Relaxed structures: Pm-3m LaMg(100) on I4/mmm Sr3Ti2O7(001)

1 cell of LaMg(100) on 1 of Sr3Ti2O7(001), with [001] along [010]; the film is strained by −1.7% and −1.7% in the plane and +2.5% along its normal. The learned potential PET-MAD placed the film on the substrate, for up to three pairs of terminations. DFT then relaxed up to 6 Å on each side of the interface, with the rest of the substrate held and the rest of the film rigid, and the same atoms of each slab alone.

The interface (3 La, 3 Mg, 14 O, 6 Sr and 4 Ti atoms), relaxed in r2SCAN+rVV10:
30
Lattice="3.896 0 0 0 3.896 0 0 0 44.8" pbc="T T F"
O 3.892 3.893 7.135
Sr 1.956 1.951 7.335
Ti 0.005 0.002 9.044
O 3.895 1.946 9.084
O 1.947 3.894 9.083
Sr 1.953 1.949 11.066
O 3.894 3.894 11.051
Ti 0 0 13.021
O 1.948 0 12.991
O 0 1.948 12.991
Sr 1.948 1.948 14.789
O 0 0 14.977
O 1.948 1.948 17.264
Sr 0 0 17.452
O 1.948 0 19.25
O 0 1.948 19.25
Ti 1.948 1.948 19.221
O 1.949 1.948 21.235
Sr 0.001 3.895 21.169
Ti 1.949 1.947 23.134
O 0.001 1.947 23.203
O 1.949 3.895 23.203
Sr 0.001 3.895 24.876
O 1.95 1.946 25.271
La 1.951 1.945 27.561
Mg 0.004 3.892 29.576
La 1.952 1.943 31.594
Mg 0.005 3.891 33.664
La 1.951 1.942 35.7
Mg 0.005 3.887 37.739

The strained slab of Pm-3m LaMg(100) alone (3 La and 3 Mg atoms), relaxed in r2SCAN+rVV10:
6
Lattice="3.896 0 0 0 3.896 0 0 0 23.04" pbc="T T F"
La 1.957 1.939 6.489
Mg 0.009 3.887 8.423
La 1.957 1.939 10.428
Mg 0.01 3.887 12.452
La 1.956 1.938 14.488
Mg 0.01 3.883 16.527

The interface (3 La, 3 Mg, 14 O, 6 Sr and 4 Ti atoms), relaxed in r2SCAN+rVV10:
30
Lattice="3.896 0 0 0 3.896 0 0 0 44.8" pbc="T T F"
O 3.892 3.893 7.277
Sr 1.956 1.951 7.477
Ti 0.005 0.002 9.186
O 3.895 1.946 9.226
O 1.947 3.894 9.225
Sr 1.953 1.949 11.208
O 3.894 3.894 11.193
O 1.948 0 13.133
O 0 1.948 13.133
Ti 0 0 13.162
Sr 1.948 1.948 14.931
O 0 0 15.119
O 1.948 1.948 17.406
Sr 0 0 17.594
O 1.948 0 19.392
O 0 1.948 19.392
Ti 1.948 1.948 19.363
Sr 0 0 21.328
O 1.948 1.948 21.35
O 0 1.947 23.302
Ti 1.947 1.949 23.302
O 1.948 3.895 23.302
Sr 3.895 0 25.072
O 1.948 1.947 25.28
Mg 1.947 1.947 27.282
La 3.895 3.895 29.549
Mg 1.947 1.947 31.604
La 3.895 3.895 33.626
Mg 1.95 1.945 35.652
La 3.896 3.893 37.554

The strained slab of Pm-3m LaMg(100) alone (3 La and 3 Mg atoms), relaxed in r2SCAN+rVV10:
6
Lattice="3.896 0 0 0 3.896 0 0 0 23.04" pbc="T T F"
Mg 1.947 1.948 6.399
La 3.895 3.896 8.553
Mg 1.946 1.948 10.582
La 3.894 0 12.603
Mg 1.949 1.946 14.629
La 3.895 3.894 16.531
